Relaxed surfaces of Ti8Al4CN3 (P-3m1)

Miller indices refer to the conventional cell with roughly a = 3.0 Å, c = 27.3 Å. A slab's termination, or an adsorbate's site, needn't be the most stable one. Unless it was free, the lattice is the bulk crystal's, which may come from another functional.

A (0001) slab with Al4N3Ti6 beyond the crystal's formula (Al8CN6Ti14), relaxed in r2SCAN:
29
Lattice="2.9975 0 0 -1.4988 2.5959 0 0 0 62.3087" pbc="T T F"
Al 1.499 0.865 7.378
Ti 0 1.731 9.593
N 0 0 10.766
Ti 1.499 0.865 11.92
Al 0 1.731 14.147
Ti 1.499 0.865 16.38
N 0 0 17.536
Ti 0 1.731 18.695
Al 1.499 0.865 20.924
Ti 0 1.731 23.153
N 0 0 24.316
Ti 1.499 0.865 25.466
Al 0 1.731 27.707
Ti 1.499 0.865 29.99
C 0 0 31.154
Ti 0 1.731 32.319
Al 1.499 0.865 34.602
Ti 0 1.731 36.843
N 0 0 37.993
Ti 1.499 0.865 39.156
Al 0 1.731 41.384
Ti 1.499 0.865 43.614
N 0 0 44.772
Ti 0 1.731 45.928
Al 1.499 0.865 48.162
Ti 0 1.731 50.389
N 0 0 51.543
Ti 1.499 0.865 52.716
Al 0 1.731 54.93

A (0001) slab with Al2NTi2 beyond the crystal's formula (Al6CN4Ti10), relaxed in r2SCAN:
21
Lattice="2.9975 0 0 -1.4988 2.5959 0 0 0 48.731" pbc="T T F"
Al 0 1.731 7.364
Ti 1.499 0.865 9.578
N 0 0 10.75
Ti 0 1.731 11.903
Al 1.499 0.865 14.13
Ti 0 1.731 16.363
N 0 0 17.524
Ti 1.499 0.865 18.675
Al 0 1.731 20.917
Ti 1.499 0.865 23.2
C 0 0 24.366
Ti 0 1.731 25.531
Al 1.499 0.865 27.814
Ti 0 1.731 30.056
N 0 0 31.207
Ti 1.499 0.865 32.368
Al 0 1.731 34.601
Ti 1.499 0.865 36.828
N 0 0 37.981
Ti 0 1.731 39.153
Al 1.499 0.865 41.367

A (0001) slab with Al2N3Ti6 beyond the crystal's formula (Al6CN6Ti14), relaxed in r2SCAN:
27
Lattice="2.9975 0 0 -1.4988 2.5959 0 0 0 57.8193" pbc="T T F"
Ti 0 1.731 7.387
N 0 0 8.507
Ti 1.499 0.865 9.663
Al 0 1.731 11.905
Ti 1.499 0.865 14.133
N 0 0 15.293
Ti 0 1.731 16.452
Al 1.499 0.865 18.681
Ti 0 1.731 20.912
N 0 0 22.073
Ti 1.499 0.865 23.223
Al 0 1.731 25.464
Ti 1.499 0.865 27.745
C 0 0 28.91
Ti 0 1.731 30.074
Al 1.499 0.865 32.356
Ti 0 1.731 34.597
N 0 0 35.746
Ti 1.499 0.865 36.908
Al 0 1.731 39.138
Ti 1.499 0.865 41.367
N 0 0 42.527
Ti 0 1.731 43.686
Al 1.499 0.865 45.915
Ti 0 1.731 48.156
N 0 0 49.312
Ti 1.499 0.865 50.432

A (0001) slab with Al2CTi2 beyond the crystal's formula (Al6C2N3Ti10), relaxed in r2SCAN:
21
Lattice="2.9975 0 0 -1.4988 2.5959 0 0 0 48.8477" pbc="T T F"
Al 0 1.731 7.368
Ti 1.499 0.865 9.621
C 0 0 10.794
Ti 0 1.731 11.953
Al 1.499 0.865 14.24
Ti 0 1.731 16.481
N 0 0 17.633
Ti 1.499 0.865 18.797
Al 0 1.731 21.031
Ti 1.499 0.865 23.265
N 0 0 24.424
Ti 0 1.731 25.583
Al 1.499 0.865 27.817
Ti 0 1.731 30.051
N 0 0 31.214
Ti 1.499 0.865 32.366
Al 0 1.731 34.607
Ti 1.499 0.865 36.894
C 0 0 38.053
Ti 0 1.731 39.227
Al 1.499 0.865 41.479

A (0001) slab with Al4CN2Ti6 beyond the crystal's formula (Al8C2N5Ti14), relaxed in r2SCAN:
29
Lattice="2.9975 0 0 -1.4988 2.5959 0 0 0 62.4254" pbc="T T F"
Al 1.499 0.865 7.346
Ti 0 1.731 9.559
N 0 0 10.739
Ti 1.499 0.865 11.884
Al 0 1.731 14.124
Ti 1.499 0.865 16.412
C 0 0 17.578
Ti 0 1.731 18.742
Al 1.499 0.865 21.03
Ti 0 1.731 23.273
N 0 0 24.425
Ti 1.499 0.865 25.588
Al 0 1.731 27.821
Ti 1.499 0.865 30.054
N 0 0 31.213
Ti 0 1.731 32.371
Al 1.499 0.865 34.605
Ti 0 1.731 36.837
N 0 0 38.001
Ti 1.499 0.865 39.152
Al 0 1.731 41.396
Ti 1.499 0.865 43.683
C 0 0 44.848
Ti 0 1.731 46.013
Al 1.499 0.865 48.302
Ti 0 1.731 50.541
N 0 0 51.686
Ti 1.499 0.865 52.866
Al 0 1.731 55.079

A (0001) slab with CTi2 beyond the crystal's formula (Al4C2N3Ti10), relaxed in r2SCAN:
19
Lattice="2.9975 0 0 -1.4988 2.5959 0 0 0 44.2789" pbc="T T F"
Ti 1.499 0.865 7.347
C 0 0 8.491
Ti 0 1.731 9.676
Al 1.499 0.865 11.958
Ti 0 1.731 14.203
N 0 0 15.354
Ti 1.499 0.865 16.517
Al 0 1.731 18.748
Ti 1.499 0.865 20.981
N 0 0 22.139
Ti 0 1.731 23.297
Al 1.499 0.865 25.531
Ti 0 1.731 27.762
N 0 0 28.925
Ti 1.499 0.865 30.076
Al 0 1.731 32.321
Ti 1.499 0.865 34.602
C 0 0 35.788
Ti 0 1.731 36.932
